Relaxed structures from a DFT study of the reaction O-H* + MoO2Cl2 → O-MoO2Cl* + HCl (first ligand exchange) on hydroxylated hexagonal La2O3(0001), with 10.0 OH per nm²

They can include metastable forms and reference structures, such as a clean host or a free molecule. Learned potentials proposed many of the starting structures, and made any amorphous part.

A slab (H12La36O60), relaxed in r2SCAN+rVV10 with the first 45 atoms held:
108
Lattice="11.7859 0 0 -5.893 10.2069 0 0 0 27.5" pbc="T T F"
O 1.963 1.134 6
O 5.891 1.134 6
O 9.82 1.134 6
O -0.001 4.536 6
O 3.927 4.536 6
O 7.856 4.536 6
O -1.966 7.938 6
O 1.963 7.938 6
O 5.891 7.938 6
La -0.001 2.267 6.603
La 3.928 2.267 6.603
La 7.856 2.267 6.603
La -1.965 5.67 6.603
La 1.963 5.67 6.603
La 5.892 5.67 6.603
La -3.93 9.072 6.603
La -0.001 9.072 6.603
La 3.928 9.072 6.603
O 3.926 0 8.106
O 7.855 0 8.106
O 11.784 0 8.106
O 1.962 3.402 8.106
O 5.891 3.402 8.106
O 9.82 3.402 8.106
O -0.002 6.805 8.106
O 3.926 6.805 8.106
O 7.855 6.805 8.106
La 1.96 1.131 9.585
La 5.888 1.131 9.585
La 9.817 1.131 9.585
La -0.005 4.533 9.585
La 3.924 4.533 9.585
La 7.853 4.533 9.585
La -1.969 7.936 9.585
La 1.96 7.936 9.585
La 5.888 7.936 9.585
O -0.004 2.265 10.241
O 3.924 2.265 10.241
O 7.853 2.265 10.241
O -1.968 5.668 10.241
O 1.96 5.668 10.241
O 5.889 5.668 10.241
O -3.933 9.07 10.241
O -0.004 9.07 10.241
O 3.924 9.07 10.241
O 5.879 1.048 12.011
O 1.891 1.157 12.039
O 9.89 1.182 12.045
O 5.885 7.936 11.964
O 3.972 4.57 12.109
O 7.78 4.575 12.082
O -1.914 7.878 12.121
O 1.943 7.905 12.13
O -0.001 4.56 12.257
La 3.905 2.211 12.678
La 7.85 2.221 12.685
La 5.887 5.784 12.736
La -3.961 9.073 12.747
La 0 9.073 12.661
La 3.987 9.115 12.747
La 0 2.248 12.798
La -2.065 5.631 12.752
La 2.041 5.644 12.752
O 5.844 2.774 14.211
O 6.039 9.87 14.246
O 2.482 3.172 14.328
O 9.17 3.262 14.346
O -4.044 7.139 14.308
O 4.043 7.298 14.324
O 3.634 0.13 14.41
O 8.144 0.248 14.394
H 5.876 3.648 14.676
O 0.047 8.665 14.993
O 1.741 5.795 15.142
O -1.666 5.852 15.125
O 5.84 5.191 15.234
O -0.106 2.36 15.336
La 1.917 1.277 15.696
La 5.897 7.826 15.746
La 5.894 0.773 15.763
La 8.059 4.728 15.817
La 9.62 1.423 15.86
La 3.683 4.565 15.864
La -1.995 8.012 15.92
La 2.11 7.99 15.893
La -0.002 4.627 16.167
O 4.15 2.237 16.713
O 7.393 2.507 16.731
O 4.345 9.448 16.792
O -4.082 9.395 16.898
O 3.901 6.596 17.233
O 7.925 6.663 17.323
O 0.069 6.878 17.281
O 1.841 3.539 17.4
O -1.912 3.628 17.39
O 1.683 9.914 17.395
H 7.501 2.231 17.648
H 3.836 9.393 17.61
O -1.122 9.655 17.562
H 4.013 2.231 17.665
H -4.083 8.897 17.72
H 0.95 9.765 18.01
H -1.875 10.076 17.985
H -0.036 7.358 18.107
H 3.894 6.717 18.186
H 9.631 3.607 18.318
H 7.973 6.553 18.276
H 1.914 3.48 18.355

A slab (Cl2H12La36MoO62), relaxed in r2SCAN+rVV10 with the first 45 atoms held:
113
Lattice="11.7859 0 0 -5.893 10.2069 0 0 0 27.5" pbc="T T F"
O 1.963 1.134 6
O 5.891 1.134 6
O 9.82 1.134 6
O -0.001 4.536 6
O 3.927 4.536 6
O 7.856 4.536 6
O -1.966 7.938 6
O 1.963 7.938 6
O 5.891 7.938 6
La -0.001 2.267 6.603
La 3.928 2.267 6.603
La 7.856 2.267 6.603
La -1.965 5.67 6.603
La 1.963 5.67 6.603
La 5.892 5.67 6.603
La -3.93 9.072 6.603
La -0.001 9.072 6.603
La 3.928 9.072 6.603
O 3.926 0 8.106
O 7.855 0 8.106
O 11.784 0 8.106
O 1.962 3.402 8.106
O 5.891 3.402 8.106
O 9.82 3.402 8.106
O -0.002 6.805 8.106
O 3.926 6.805 8.106
O 7.855 6.805 8.106
La 1.96 1.131 9.585
La 5.888 1.131 9.585
La 9.817 1.131 9.585
La -0.005 4.533 9.585
La 3.924 4.533 9.585
La 7.853 4.533 9.585
La -1.969 7.936 9.585
La 1.96 7.936 9.585
La 5.888 7.936 9.585
O -0.004 2.265 10.241
O 3.924 2.265 10.241
O 7.853 2.265 10.241
O -1.968 5.668 10.241
O 1.96 5.668 10.241
O 5.889 5.668 10.241
O -3.933 9.07 10.241
O -0.004 9.07 10.241
O 3.924 9.07 10.241
O 5.876 1.053 12.027
O 9.885 1.183 12.045
O 5.882 7.934 11.958
O 1.885 1.149 12.053
O 3.96 4.566 12.115
O 7.775 4.567 12.063
O -1.9 7.87 12.088
O 1.951 7.923 12.124
O 0.013 4.568 12.298
La 3.889 2.209 12.694
La 7.854 2.232 12.69
La 5.891 5.777 12.724
La -3.934 9.04 12.725
La -0.01 9.07 12.66
La 3.997 9.115 12.746
La -0.011 2.255 12.789
La -2.078 5.638 12.752
La 2.06 5.672 12.773
O 5.798 2.8 14.228
O -4.014 7.045 14.245
O -5.66 9.822 14.245
O 4.032 7.327 14.306
O 3.701 0.082 14.371
O 8.102 0.339 14.416
O 2.501 3.135 14.415
O 9.162 3.29 14.358
H 5.892 3.685 14.668
O 0.118 8.641 15.005
O -1.585 5.883 15.103
O 5.833 5.197 15.222
O 1.818 5.763 15.171
O -0.143 2.344 15.308
La 1.807 1.11 15.625
La 5.96 0.766 15.666
La 5.924 7.769 15.735
La 8.078 4.767 15.814
La 3.751 4.497 15.918
La 9.565 1.463 15.963
La -1.915 8.015 15.993
La 2.16 7.958 15.951
La 0.012 4.603 16.07
O 7.257 2.599 16.714
O 4.447 9.477 16.715
O -4.082 9.238 16.815
O 3.617 2.227 17.086
O 3.957 6.641 17.187
O -1.924 3.652 17.339
O -3.735 6.61 17.349
O 0.058 6.891 17.268
O 1.799 10.03 17.289
H 4.038 1.401 17.412
O -1.163 9.947 17.428
H 4.076 9.337 17.594
H 7.276 2.475 17.67
O 1.894 4.145 17.732
H -3.994 8.948 17.728
H 1.205 9.988 18.047
H 4.041 6.446 18.127
O 1.08 1.715 18.164
H 0.104 6.968 18.226
H -2.024 3.681 18.295
H -3.758 6.524 18.306
H -1.458 9.996 18.347
H 1.054 0.888 18.66
Mo 2.43 2.956 18.918
Cl 4.548 4.019 19.28
Cl 3.277 0.885 19.944
O 1.723 3.456 20.354

A slab (Cl2H12La36MoO62), relaxed in r2SCAN+rVV10 with the first 45 atoms held:
113
Lattice="11.7859 0 0 -5.893 10.2069 0 0 0 27.5" pbc="T T F"
O 1.963 1.134 6
O 5.891 1.134 6
O 9.82 1.134 6
O -0.001 4.536 6
O 3.927 4.536 6
O 7.856 4.536 6
O -1.966 7.938 6
O 1.963 7.938 6
O 5.891 7.938 6
La -0.001 2.267 6.603
La 3.928 2.267 6.603
La 7.856 2.267 6.603
La -1.965 5.67 6.603
La 1.963 5.67 6.603
La 5.892 5.67 6.603
La -3.93 9.072 6.603
La -0.001 9.072 6.603
La 3.928 9.072 6.603
O 3.926 0 8.106
O 7.855 0 8.106
O 11.784 0 8.106
O 1.962 3.402 8.106
O 5.891 3.402 8.106
O 9.82 3.402 8.106
O -0.002 6.805 8.106
O 3.926 6.805 8.106
O 7.855 6.805 8.106
La 1.96 1.131 9.585
La 5.888 1.131 9.585
La 9.817 1.131 9.585
La -0.005 4.533 9.585
La 3.924 4.533 9.585
La 7.853 4.533 9.585
La -1.969 7.936 9.585
La 1.96 7.936 9.585
La 5.888 7.936 9.585
O -0.004 2.265 10.241
O 3.924 2.265 10.241
O 7.853 2.265 10.241
O -1.968 5.668 10.241
O 1.96 5.668 10.241
O 5.889 5.668 10.241
O -3.933 9.07 10.241
O -0.004 9.07 10.241
O 3.924 9.07 10.241
O 5.881 1.046 12.018
O 1.887 1.156 12.046
O 9.897 1.178 12.025
O 5.885 7.932 11.957
O 3.961 4.565 12.098
O 7.799 4.577 12.097
O -1.913 7.89 12.101
O 1.925 7.91 12.122
O -0.001 4.558 12.291
La 3.898 2.214 12.688
La 7.867 2.214 12.666
La -2.052 5.661 12.749
La 5.885 5.774 12.716
La -0.008 9.075 12.665
La 3.98 9.117 12.726
La -0.008 2.234 12.827
La 2.048 5.651 12.76
La -3.957 9.068 12.755
O 5.888 2.823 14.16
O 6.024 9.841 14.206
O 9.258 3.251 14.303
O -4.076 7.068 14.258
O 3.99 7.305 14.303
O 3.653 0.193 14.421
O 8.155 0.254 14.374
O 2.477 3.164 14.365
H 5.824 3.683 14.651
O 0.022 8.668 15.026
O 1.716 5.791 15.137
O 5.784 5.198 15.22
O -1.687 5.891 15.174
O -0.106 2.288 15.401
La 8.038 4.689 15.647
La 5.899 0.813 15.723
La 5.865 7.833 15.673
La 1.958 1.285 15.751
La 9.583 1.386 15.91
La 3.658 4.593 15.922
La 2.112 7.989 15.895
La -0.024 4.575 16.127
La -1.879 8.001 16.116
O 7.411 2.522 16.616
O 4.176 2.285 16.714
O -4.025 9.245 16.837
O 4.476 9.491 16.818
O 3.884 6.665 17.224
O 0.168 6.864 17.274
O 1.797 9.972 17.298
O 1.796 3.531 17.411
O -2.039 3.839 17.385
O 7.45 6.475 17.412
H 7.434 2.548 17.58
H 3.995 9.347 17.641
O -1 9.796 17.58
H 4.206 2.236 17.675
H -4.137 9.143 17.788
H 1.117 9.903 17.981
H 4.009 6.736 18.175
H 0.164 7.088 18.208
H -1.675 10.083 18.199
H -2.149 3.74 18.336
H 1.926 3.476 18.361
O -2.471 7.435 18.777
Mo 7.741 6.326 19.133
Cl 6.509 4.318 19.261
H -1.807 7.452 19.474
O 6.71 7.386 19.924
Cl -2.565 5.298 20.668

A slab (Cl2H12La36MoO62), relaxed in r2SCAN+rVV10 with the first 45 atoms held:
113
Lattice="11.7859 0 0 -5.893 10.2069 0 0 0 27.5" pbc="T T F"
O 1.963 1.134 6
O 5.892 1.134 6
O 9.82 1.134 6
O -0.001 4.536 6
O 3.927 4.536 6
O 7.856 4.536 6
O -1.966 7.938 6
O 1.963 7.938 6
O 5.892 7.938 6
La -0.001 2.267 6.603
La 3.928 2.267 6.603
La 7.856 2.267 6.603
La -1.965 5.67 6.603
La 1.963 5.67 6.603
La 5.892 5.67 6.603
La -3.93 9.072 6.603
La -0.001 9.072 6.603
La 3.928 9.072 6.603
O 3.926 0 8.106
O 7.855 0 8.106
O 11.784 0 8.106
O 1.962 3.402 8.106
O 5.891 3.402 8.106
O 9.82 3.402 8.106
O -0.002 6.805 8.106
O 3.926 6.805 8.106
O 7.855 6.805 8.106
La 1.96 1.131 9.585
La 5.888 1.131 9.585
La 9.817 1.131 9.585
La -0.005 4.533 9.585
La 3.924 4.533 9.585
La 7.853 4.533 9.585
La -1.969 7.936 9.585
La 1.96 7.936 9.585
La 5.888 7.936 9.585
O -0.004 2.265 10.241
O 3.924 2.265 10.241
O 7.853 2.265 10.241
O -1.968 5.668 10.241
O 1.96 5.668 10.241
O 5.889 5.668 10.241
O -3.933 9.07 10.241
O -0.004 9.07 10.241
O 3.924 9.07 10.241
O 5.894 7.941 11.944
O 5.902 1.038 12.012
O 1.898 1.194 12.038
O 9.877 1.178 12.026
O 3.999 4.564 12.064
O 7.809 4.564 12.101
O -1.957 7.893 12.139
O 1.887 7.873 12.147
O -0.007 4.567 12.346
La 3.935 2.226 12.705
La 7.866 2.22 12.68
La 5.886 5.784 12.719
La -3.999 9.128 12.721
La -0.027 9.064 12.679
La 3.953 9.093 12.689
La -0.001 2.234 12.796
La -2.066 5.638 12.795
La 2.084 5.62 12.797
O 5.962 2.709 14.234
O 4.009 7.163 14.221
O 5.713 9.865 14.193
O -4.051 7.341 14.315
O 8.159 0.081 14.424
O 3.632 0.202 14.37
O 9.269 3.193 14.36
O 2.64 3.294 14.375
H 5.889 3.602 14.649
O -0.07 8.58 15.047
O 5.945 5.203 15.132
O -1.788 5.799 15.223
O 1.656 5.878 15.212
O 0.119 2.347 15.304
La 9.872 1.293 15.723
La 5.83 7.85 15.683
La 2.163 8.063 15.748
La 5.91 0.706 15.811
La -2.224 8.036 15.83
La 2.218 1.407 15.904
La 8.034 4.503 15.943
La 3.777 4.716 15.946
La -0.008 4.541 16.071
O 4.394 2.475 16.645
O -4.43 9.416 16.73
O 7.692 2.069 16.767
O 4.118 9.433 16.871
O 3.829 6.756 17.182
O -1.789 10.065 17.211
O -1.81 3.563 17.382
O 1.884 3.599 17.382
O 7.946 6.593 17.357
H 4.431 2.397 17.605
H -4.121 9.342 17.644
O 1.017 9.285 17.567
H 7.607 2.262 17.708
O -0.435 7.139 17.723
H 0.113 7.998 17.808
H 4.162 9.048 17.752
H 4.173 6.802 18.085
H -1.638 9.872 18.141
H 9.778 3.445 18.316
H 2.039 3.594 18.331
Cl 6.086 4.463 18.318
H 1.524 9.597 18.321
H -0.831 7.002 18.592
Mo 7.338 6.635 19.09
O 5.767 7.298 19.327
Cl -3.132 8.508 19.684
O 7.936 5.595 20.297

A slab (H12La36O60), relaxed in r2SCAN+rVV10 with the first 45 atoms held:
108
Lattice="11.7859 0 0 -5.893 10.2069 0 0 0 27.5" pbc="T T F"
O 1.963 1.134 6
O 5.892 1.134 6
O 9.82 1.134 6
O -0.001 4.536 6
O 3.927 4.536 6
O 7.856 4.536 6
O -1.966 7.938 6
O 1.963 7.938 6
O 5.892 7.938 6
La -0.001 2.267 6.603
La 3.928 2.267 6.603
La 7.856 2.267 6.603
La -1.965 5.67 6.603
La 1.963 5.67 6.603
La 5.892 5.67 6.603
La -3.93 9.072 6.603
La -0.001 9.072 6.603
La 3.928 9.072 6.603
O 3.926 0 8.106
O 7.855 0 8.106
O 11.784 0 8.106
O 1.962 3.402 8.106
O 5.891 3.402 8.106
O 9.82 3.402 8.106
O -0.002 6.805 8.106
O 3.926 6.805 8.106
O 7.855 6.805 8.106
La 1.96 1.131 9.585
La 5.888 1.131 9.585
La 9.817 1.131 9.585
La -0.005 4.533 9.585
La 3.924 4.533 9.585
La 7.853 4.533 9.585
La -1.969 7.936 9.585
La 1.96 7.936 9.585
La 5.888 7.936 9.585
O -0.004 2.265 10.241
O 3.924 2.265 10.241
O 7.853 2.265 10.241
O -1.968 5.668 10.241
O 1.96 5.668 10.241
O 5.889 5.668 10.241
O -3.933 9.07 10.241
O -0.004 9.07 10.241
O 3.924 9.07 10.241
O 5.881 7.93 11.927
O 5.906 1.047 12.017
O 1.923 1.202 12.016
O 9.85 1.168 12.015
O 7.798 4.545 12.091
O 4.001 4.564 12.083
O -1.939 7.909 12.127
O 1.897 7.884 12.177
O -0.01 4.563 12.366
La 3.938 2.228 12.69
La 7.872 2.232 12.7
La 2.061 5.621 12.746
La 5.909 5.792 12.74
La -4.021 9.129 12.712
La -0.031 9.073 12.683
La 3.995 9.094 12.708
La -0.006 2.184 12.798
La -2.088 5.651 12.776
O 5.789 9.994 14.032
O -4.087 7.234 14.151
O 5.925 2.689 14.269
O 4.062 7.124 14.289
O 3.656 0.254 14.408
O 9.338 3.195 14.371
O 2.565 3.299 14.354
O 8.17 0.108 14.457
H 5.933 3.569 14.724
O -0.039 8.64 15.072
O 5.936 5.143 15.245
O -1.728 5.844 15.163
O 1.657 5.912 15.172
O 0.124 2.292 15.342
La 9.857 1.308 15.733
La 2.166 8.092 15.697
La 5.882 0.727 15.828
La 3.713 4.73 15.824
La 5.963 7.679 15.803
La -2.271 8.005 15.845
La 2.208 1.417 15.889
La -0.002 4.516 15.925
La 8.102 4.656 16.034
O -4.488 9.507 16.715
O 7.665 2.133 16.844
O 4.414 2.544 16.761
O 4.098 9.388 16.845
O 7.869 6.697 16.967
O 3.897 6.693 17.301
O -1.816 10.015 17.345
O -1.739 3.599 17.419
O 1.866 3.675 17.36
H 4.093 8.827 17.626
H -4.087 9.285 17.563
O 1.006 9.275 17.623
H 4.263 2.301 17.68
O -0.387 7.085 17.674
H 7.79 2.13 17.797
H 0.15 7.941 17.814
H -1.268 9.83 18.115
H 2 3.673 18.311
H 3.87 6.569 18.253
H 1.628 9.553 18.301
H -1.734 3.46 18.368
H -0.786 6.862 18.52

A slab (ClH11La36MoO62), relaxed in r2SCAN+rVV10 with the first 45 atoms held:
111
Lattice="11.7859 0 0 -5.893 10.2069 0 0 0 27.5" pbc="T T F"
O 1.963 1.134 6
O 5.891 1.134 6
O 9.82 1.134 6
O -0.001 4.536 6
O 3.927 4.536 6
O 7.856 4.536 6
O -1.966 7.938 6
O 1.963 7.938 6
O 5.891 7.938 6
La -0.001 2.267 6.603
La 3.928 2.267 6.603
La 7.856 2.267 6.603
La -1.965 5.67 6.603
La 1.963 5.67 6.603
La 5.892 5.67 6.603
La -3.93 9.072 6.603
La -0.001 9.072 6.603
La 3.928 9.072 6.603
O 3.926 0 8.106
O 7.855 0 8.106
O 11.784 0 8.106
O 1.962 3.402 8.106
O 5.891 3.402 8.106
O 9.82 3.402 8.106
O -0.002 6.805 8.106
O 3.926 6.805 8.106
O 7.855 6.805 8.106
La 1.96 1.131 9.585
La 5.888 1.131 9.585
La 9.817 1.131 9.585
La -0.005 4.533 9.585
La 3.924 4.533 9.585
La 7.853 4.533 9.585
La -1.969 7.936 9.585
La 1.96 7.936 9.585
La 5.888 7.936 9.585
O -0.004 2.265 10.241
O 3.924 2.265 10.241
O 7.853 2.265 10.241
O -1.968 5.668 10.241
O 1.96 5.668 10.241
O 5.889 5.668 10.241
O -3.933 9.07 10.241
O -0.004 9.07 10.241
O 3.924 9.07 10.241
O 5.876 1.044 12.042
O 1.883 1.154 12.042
O 9.899 1.179 12.043
O 5.884 7.931 11.968
O 3.958 4.581 12.097
O 7.789 4.589 12.072
O -1.914 7.878 12.109
O 1.95 7.902 12.128
O -0.001 4.555 12.263
La 0.003 9.053 12.641
La 3.886 2.228 12.66
La 7.87 2.237 12.678
La 5.887 5.772 12.733
La 3.994 9.119 12.75
La -0.004 2.245 12.827
La -2.06 5.636 12.762
La 2.034 5.64 12.764
La -3.958 9.069 12.755
O 5.841 2.878 14.122
O 6.063 9.838 14.248
O 2.478 3.164 14.332
O 9.182 3.282 14.342
O -4.032 7.121 14.304
O 4.019 7.335 14.348
O 3.671 0.167 14.427
O 8.109 0.313 14.391
H 5.865 3.721 14.646
O 0.045 8.639 14.981
O -1.645 5.878 15.144
O 5.816 5.227 15.241
O 1.734 5.773 15.16
O -0.133 2.331 15.374
La 5.854 0.823 15.544
La 1.919 1.303 15.742
La 5.908 7.834 15.745
La 8.048 4.761 15.8
La 9.564 1.461 15.944
La 3.68 4.547 15.9
La 2.116 7.956 15.899
La -1.943 7.99 15.987
La -0.018 4.607 16.214
O 4.171 2.213 16.713
O 7.314 2.532 16.653
O 4.275 9.431 16.772
O -3.989 9.405 16.918
O 3.873 6.587 17.244
O 7.904 6.682 17.307
O 0.046 6.897 17.299
O 1.468 9.913 17.259
O 1.813 3.504 17.373
O -1.986 3.67 17.369
H 4.461 2.182 17.639
H 7.221 2.531 17.614
H 4.068 9.396 17.714
O -1.01 9.742 17.674
H -4.056 8.931 17.753
H -1.778 10.187 18.052
H 3.863 6.664 18.203
H 0.063 7.18 18.222
H 2.094 3.307 18.27
H 9.573 3.475 18.284
H 7.914 6.515 18.254
Mo 6.593 0.058 18.874
O 5.697 1.505 19.203
Cl 8.741 0.917 19.559
O 0.453 8.965 19.949

A slab (ClH11La36MoO62), relaxed in r2SCAN+rVV10 with the first 45 atoms held:
111
Lattice="11.7859 0 0 -5.893 10.2069 0 0 0 27.5" pbc="T T F"
O 1.963 1.134 6
O 5.891 1.134 6
O 9.82 1.134 6
O -0.001 4.536 6
O 3.927 4.536 6
O 7.856 4.536 6
O -1.966 7.938 6
O 1.963 7.938 6
O 5.891 7.938 6
La -0.001 2.267 6.603
La 3.928 2.267 6.603
La 7.856 2.267 6.603
La -1.965 5.67 6.603
La 1.963 5.67 6.603
La 5.892 5.67 6.603
La -3.93 9.072 6.603
La -0.001 9.072 6.603
La 3.928 9.072 6.603
O 3.926 0 8.106
O 7.855 0 8.106
O 11.784 0 8.106
O 1.962 3.402 8.106
O 5.891 3.402 8.106
O 9.82 3.402 8.106
O -0.002 6.805 8.106
O 3.926 6.805 8.106
O 7.855 6.805 8.106
La 1.96 1.131 9.585
La 5.888 1.131 9.585
La 9.817 1.131 9.585
La -0.005 4.533 9.585
La 3.924 4.533 9.585
La 7.853 4.533 9.585
La -1.969 7.936 9.585
La 1.96 7.936 9.585
La 5.888 7.936 9.585
O -0.004 2.265 10.241
O 3.924 2.265 10.241
O 7.853 2.265 10.241
O -1.968 5.668 10.241
O 1.96 5.668 10.241
O 5.889 5.668 10.241
O -3.933 9.07 10.241
O -0.004 9.07 10.241
O 3.924 9.07 10.241
O 5.897 1.045 12.009
O 1.895 1.165 12.045
O 9.885 1.171 12.045
O 5.887 7.939 11.962
O 4 4.569 12.079
O 7.794 4.584 12.091
O -1.946 7.888 12.128
O -0.018 4.562 12.236
O 1.919 7.89 12.169
La 3.928 2.215 12.671
La 7.858 2.229 12.672
La 2.049 5.607 12.725
La 5.892 5.79 12.748
La -0.024 9.069 12.661
La 0.002 2.249 12.778
La -2.063 5.638 12.781
La -3.986 9.09 12.767
La 3.986 9.101 12.753
O 5.891 2.792 14.206
O 5.884 9.886 14.237
O 2.564 3.227 14.307
O 9.215 3.248 14.33
O -4.096 7.226 14.327
O 4.052 7.205 14.318
O 3.671 0.229 14.412
O 8.122 0.224 14.402
H 5.895 3.663 14.681
O -0.02 8.674 15.008
O 1.674 5.784 15.081
O -1.736 5.854 15.185
O -0.003 2.4 15.29
O 5.883 5.188 15.268
La 5.919 0.79 15.722
La 2.034 1.385 15.742
La 9.753 1.425 15.744
La 3.7 4.635 15.846
La 5.906 7.811 15.79
La 2.059 7.931 15.769
La 8.068 4.653 15.91
La -2.028 8.012 16.034
La -0.019 4.64 16.204
O 4.261 2.338 16.706
O 7.515 2.344 16.747
O 4.052 9.343 16.783
O -4.092 9.427 16.8
O -1.886 3.597 17.348
O 3.769 6.602 17.252
O 7.862 6.64 17.275
O 0.059 6.891 17.267
O 1.865 3.537 17.356
O -1.045 9.738 17.558
O 1.695 9.694 17.558
H 7.716 2.161 17.674
H 4.221 2.298 17.667
H -4.353 9.28 17.72
H 0.889 9.552 18.089
H 9.764 3.182 18.207
H 3.731 6.634 18.214
H 7.721 6.775 18.217
H 0.129 7.187 18.179
H -1.652 10.11 18.202
H 1.997 3.479 18.306
Mo 3.517 9.585 18.552
O 9.466 1.07 18.878
Cl 5.708 8.838 19.244
O 2.716 8.612 19.711

A slab (ClH11La36MoO62), relaxed in r2SCAN+rVV10 with the first 45 atoms held:
111
Lattice="11.7859 0 0 -5.893 10.2069 0 0 0 27.5" pbc="T T F"
O 1.963 1.134 6
O 5.892 1.134 6
O 9.82 1.134 6
O -0.001 4.536 6
O 3.927 4.536 6
O 7.856 4.536 6
O -1.966 7.938 6
O 1.963 7.938 6
O 5.892 7.938 6
La -0.001 2.267 6.603
La 3.928 2.267 6.603
La 7.856 2.267 6.603
La -1.965 5.67 6.603
La 1.963 5.67 6.603
La 5.892 5.67 6.603
La -3.93 9.072 6.603
La -0.001 9.072 6.603
La 3.928 9.072 6.603
O 3.926 0 8.106
O 7.855 0 8.106
O 11.784 0 8.106
O 1.962 3.402 8.106
O 5.891 3.402 8.106
O 9.82 3.402 8.106
O -0.002 6.805 8.106
O 3.926 6.805 8.106
O 7.855 6.805 8.106
La 1.96 1.131 9.585
La 5.888 1.131 9.585
La 9.817 1.131 9.585
La -0.005 4.533 9.585
La 3.924 4.533 9.585
La 7.853 4.533 9.585
La -1.969 7.936 9.585
La 1.96 7.936 9.585
La 5.888 7.936 9.585
O -0.004 2.265 10.241
O 3.924 2.265 10.241
O 7.853 2.265 10.241
O -1.968 5.668 10.241
O 1.96 5.668 10.241
O 5.889 5.668 10.241
O -3.933 9.07 10.241
O -0.004 9.07 10.241
O 3.924 9.07 10.241
O 5.909 1.062 12.011
O 1.883 1.187 12.048
O 9.89 1.175 12.034
O 5.889 7.914 11.954
O 3.997 4.562 12.071
O 7.816 4.568 12.112
O -1.941 7.907 12.113
O 1.882 7.89 12.146
O -0.018 4.536 12.28
La 3.922 2.216 12.687
La 7.889 2.221 12.697
La 2.045 5.621 12.728
La 5.891 5.761 12.7
La -3.996 9.117 12.743
La -0.032 9.093 12.66
La 3.959 9.096 12.732
La -2.044 5.661 12.763
La -0.011 2.219 12.856
O 5.923 2.764 14.222
O 5.789 9.806 14.158
O 2.566 3.272 14.334
O 3.985 7.164 14.28
O -4.007 7.273 14.311
O 8.183 0.195 14.437
O 3.632 0.252 14.397
O 9.304 3.191 14.387
H 5.901 3.633 14.694
O -0.055 8.755 15.026
O -1.713 5.877 15.15
O 1.607 5.859 15.068
O 5.917 5.222 15.207
O 0.058 2.264 15.465
La 5.884 7.786 15.637
La 5.947 0.843 15.825
La 3.695 4.78 15.822
La 1.973 7.991 15.809
La 9.724 1.388 15.873
La 2.226 1.491 15.885
La 8.094 4.701 15.888
La -2.086 8.046 15.95
La -0.016 4.608 16.155
O 4.39 2.578 16.717
O 7.496 2.477 16.77
O -4.456 9.484 16.859
O 3.865 6.859 17.143
O 7.849 6.722 17.214
O -0.006 6.962 17.234
O 1.984 3.882 17.35
O 4.881 9.56 17.251
O 2.03 9.933 17.304
O -1.539 10.002 17.346
O -1.907 3.668 17.379
H 7.713 2.383 17.704
H 4.264 2.481 17.667
H 4.047 9.518 17.749
H 3.909 6.902 18.103
H 7.746 6.974 18.138
H 1.933 3.381 18.172
H 0.022 7.134 18.18
H 1.873 10.038 18.247
H -1.849 10.18 18.237
H -1.849 3.36 18.29
Mo -5.247 10.088 18.384
O 1.643 1.31 18.511
Cl 10.565 1.089 19.458
O -4.834 8.943 19.567

A slab (ClH11La36MoO62), relaxed in r2SCAN+rVV10 with the first 45 atoms held:
111
Lattice="11.7859 0 0 -5.893 10.2069 0 0 0 27.5" pbc="T T F"
O 1.963 1.134 6
O 5.891 1.134 6
O 9.82 1.134 6
O -0.001 4.536 6
O 3.927 4.536 6
O 7.856 4.536 6
O -1.966 7.938 6
O 1.963 7.938 6
O 5.891 7.938 6
La -0.001 2.267 6.603
La 3.928 2.267 6.603
La 7.856 2.267 6.603
La -1.965 5.67 6.603
La 1.963 5.67 6.603
La 5.892 5.67 6.603
La -3.93 9.072 6.603
La -0.001 9.072 6.603
La 3.928 9.072 6.603
O 3.926 0 8.106
O 7.855 0 8.106
O 11.784 0 8.106
O 1.962 3.402 8.106
O 5.891 3.402 8.106
O 9.82 3.402 8.106
O -0.002 6.805 8.106
O 3.926 6.805 8.106
O 7.855 6.805 8.106
La 1.96 1.131 9.585
La 5.888 1.131 9.585
La 9.817 1.131 9.585
La -0.005 4.533 9.585
La 3.924 4.533 9.585
La 7.853 4.533 9.585
La -1.969 7.936 9.585
La 1.96 7.936 9.585
La 5.888 7.936 9.585
O -0.004 2.265 10.241
O 3.924 2.265 10.241
O 7.853 2.265 10.241
O -1.968 5.668 10.241
O 1.96 5.668 10.241
O 5.889 5.668 10.241
O -3.933 9.07 10.241
O -0.004 9.07 10.241
O 3.924 9.07 10.241
O 5.898 1.048 12.024
O 1.893 1.177 12.043
O 9.882 1.165 12.037
O 5.889 7.925 11.958
O 3.991 4.575 12.076
O 7.801 4.571 12.099
O -1.94 7.902 12.129
O 1.904 7.89 12.127
O -0.004 4.555 12.262
La 3.914 2.229 12.681
La 7.878 2.223 12.679
La 2.052 5.634 12.744
La 5.889 5.775 12.723
La -4.002 9.11 12.747
La -0.014 9.071 12.659
La 3.968 9.091 12.745
La -0.006 2.233 12.822
La -2.046 5.639 12.754
O 5.911 2.807 14.187
O 5.811 9.863 14.17
O 9.307 3.217 14.308
O 2.569 3.258 14.341
O 4.002 7.173 14.297
O -4.028 7.271 14.321
O 3.673 0.261 14.42
O 8.136 0.183 14.461
H 5.896 3.674 14.67
O -0.02 8.691 15.023
O -1.712 5.843 15.142
O 1.656 5.869 15.114
O 5.921 5.213 15.221
O 0.069 2.338 15.363
La 5.873 0.82 15.701
La 5.879 7.816 15.722
La 9.803 1.362 15.787
La 8.097 4.633 15.847
La 3.714 4.726 15.828
La 2.147 1.426 15.879
La -2.091 8.019 15.905
La 2.036 7.987 15.883
La -0.006 4.621 16.157
O 7.55 2.328 16.68
O 4.375 2.523 16.701
O 4.091 9.36 16.79
O -4.386 9.455 16.772
O 7.909 6.651 17.234
O 3.858 6.622 17.277
O -0.001 6.918 17.283
O -1.88 3.608 17.351
O 1.892 3.613 17.379
O -1.652 9.993 17.359
H 4.296 2.279 17.629
H 7.792 2.277 17.613
H -3.996 9.326 17.643
H 4.224 9.074 17.702
O 1.234 9.764 17.695
H 9.743 3.255 18.232
H 7.87 6.661 18.194
H 3.772 6.886 18.199
H 0.015 7.083 18.231
H -1.194 9.876 18.197
H 2.124 3.65 18.311
O 8.956 1.273 18.99
Mo 2.126 10.045 19.183
O 3.147 8.705 19.493
Cl 6.485 0.105 20.851
